Relaxed structures: KNa2Au3As2

In KNa2Au3As2, a fraction x of the As atoms was replaced by Sb. Every composition used one cell of 8 atoms with 2 of these sites, and the atoms and the lattice relaxed.

KNa2Au3As2 (R-3m), relaxed in HSE06 (our DFT code):
{"group": "R-3m", "cell": {"a": 5.901, "c": 19.603}, "sites": [["As", "6c", 0, 0, 0.2613], ["Au", "9d", 0, 0.5, 0.5], ["K", "3a", 0, 0, 0], ["Na", "6c", 0, 0, 0.4147]]}

KNa2Au3As2 (R-3m), relaxed in PBEsol (our DFT code):
{"group": "R-3m", "cell": {"a": 5.775, "c": 19.506}, "sites": [["As", "6c", 0, 0, 0.2636], ["Au", "9d", 0, 0.5, 0.5], ["K", "3a", 0, 0, 0], ["Na", "6c", 0, 0, 0.4171]]}

KNa2Au3As2 (R-3m), relaxed in PBEsol+D3 (GPAW):
{"group": "R-3m", "cell": {"a": 5.737, "c": 19.242}, "sites": [["As", "6c", 0, 0, 0.2658], ["Au", "9d", 0, 0.5, 0.5], ["K", "3a", 0, 0, 0], ["Na", "6c", 0, 0, 0.417]]}

KNa2Au3As2 (R-3m), relaxed in LAK (VASP):
{"group": "R-3m", "cell": {"a": 6.128, "c": 19.155}, "sites": [["As", "6c", 0, 0, 0.2612], ["Au", "9d", 0, 0.5, 0.5], ["K", "3a", 0, 0, 0], ["Na", "6c", 0, 0, 0.4146]]}

KNa2Au3As2 (R-3m), relaxed in N12-SX (VASP):
{"group": "R-3m", "cell": {"a": 5.903, "c": 19.415}, "sites": [["As", "6c", 0, 0, 0.2624], ["Au", "9d", 0, 0.5, 0.5], ["K", "3a", 0, 0, 0], ["Na", "6c", 0, 0, 0.416]]}

KNa2Au3SbAs (R3m), relaxed in PBEsol (our DFT code):
{"group": "R3m", "cell": {"a": 5.778, "c": 20.347}, "sites": [["As", "3a", 0, 0, 0.2638], ["Au", "9b", 0.1667, 0.3334, 0.8374], ["K", "3a", 0, 0, 0.9964], ["Na", "3a", 0, 0, 0.4171], ["Na", "3a", 0, 0, 0.5773], ["Sb", "3a", 0, 0, 0.7333]]}

KNa2Au3SbAs (R3m), relaxed in r2SCAN (our DFT code):
{"group": "R3m", "cell": {"a": 5.863, "c": 20.415}, "sites": [["As", "3a", 0, 0, 0.737], ["Au", "9b", 0.0003, 0.5001, 0.4956], ["K", "3a", 0, 0, 0.0038], ["Na", "3a", 0, 0, 0.4224], ["Na", "3a", 0, 0, 0.5845], ["Sb", "3a", 0, 0, 0.2653]]}

KNa2Au3SbAs (R3m), relaxed in SG4 (VASP):
{"group": "R3m", "cell": {"a": 5.771, "c": 20.372}, "sites": [["As", "3a", 0, 0, 0.2638], ["Au", "9b", 0.1668, 0.3336, 0.8372], ["K", "3a", 0, 0, 0.9965], ["Na", "3a", 0, 0, 0.4174], ["Na", "3a", 0, 0, 0.5774], ["Sb", "3a", 0, 0, 0.7333]]}

KNa2Au3SbAs (R3m), relaxed in PBEsol+D3 (GPAW):
{"group": "R3m", "cell": {"a": 5.747, "c": 20.007}, "sites": [["As", "3a", 0, 0, 0.2664], ["Au", "9b", 0.1669, 0.3337, 0.8374], ["K", "3a", 0, 0, 0.9965], ["Na", "3a", 0, 0, 0.4161], ["Na", "3a", 0, 0, 0.577], ["Sb", "3a", 0, 0, 0.7318]]}

KNa2Au3SbAs (R3m), relaxed in LAK (VASP):
{"group": "R3m", "cell": {"a": 6.152, "c": 20.007}, "sites": [["As", "3a", 0, 0, 0.262], ["Au", "9b", 0.1676, 0.3352, 0.838], ["K", "3a", 0, 0, 0.997], ["Na", "3a", 0, 0, 0.4121], ["Na", "3a", 0, 0, 0.5788], ["Sb", "3a", 0, 0, 0.736]]}

KNa2Au3SbAs (R3m), relaxed in N12-SX (VASP):
{"group": "R3m", "cell": {"a": 5.919, "c": 20.249}, "sites": [["As", "3a", 0, 0, 0.2628], ["Au", "9b", 0.1669, 0.3338, 0.8376], ["K", "3a", 0, 0, 0.9976], ["Na", "3a", 0, 0, 0.4152], ["Na", "3a", 0, 0, 0.5773], ["Sb", "3a", 0, 0, 0.7344]]}

KNa2Au3SbAs (R3m), relaxed in LDA (SIESTA):
{"group": "R3m", "cell": {"a": 5.685, "c": 19.998}, "sites": [["As", "3a", 0, 0, 0.7316], ["Au", "9b", 0.0003, 0.5001, 0.4961], ["K", "3a", 0, 0, 0.0037], ["Na", "3a", 0, 0, 0.4245], ["Na", "3a", 0, 0, 0.5809], ["Sb", "3a", 0, 0, 0.2711]]}

KNa2Au3Sb2 (R-3m), relaxed in SG4 (VASP):
{"group": "R-3m", "cell": {"a": 5.792, "c": 21.041}, "sites": [["Au", "9d", 0, 0.5, 0.5], ["K", "3a", 0, 0, 0], ["Na", "6c", 0, 0, 0.423], ["Sb", "6c", 0, 0, 0.2672]]}

KNa2Au3Sb2 (R-3m), relaxed in PBEsol+D3 (GPAW):
{"group": "R-3m", "cell": {"a": 5.757, "c": 20.724}, "sites": [["Au", "9d", 0, 0.5, 0.5], ["K", "3a", 0, 0, 0], ["Na", "6c", 0, 0, 0.4227], ["Sb", "6c", 0, 0, 0.2688]]}

KNa2Au3Sb2 (R-3m), relaxed in N12-SX (VASP):
{"group": "R-3m", "cell": {"a": 5.929, "c": 21.047}, "sites": [["Au", "9d", 0, 0.5, 0.5], ["K", "3a", 0, 0, 0], ["Na", "6c", 0, 0, 0.4223], ["Sb", "6c", 0, 0, 0.266]]}

KNa2Au3Sb2 (R-3m), relaxed in LDA (SIESTA):
{"group": "R-3m", "cell": {"a": 5.701, "c": 20.659}, "sites": [["Au", "9d", 0, 0.5, 0.5], ["K", "3a", 0, 0, 0], ["Na", "6c", 0, 0, 0.4249], ["Sb", "6c", 0, 0, 0.2718]]}
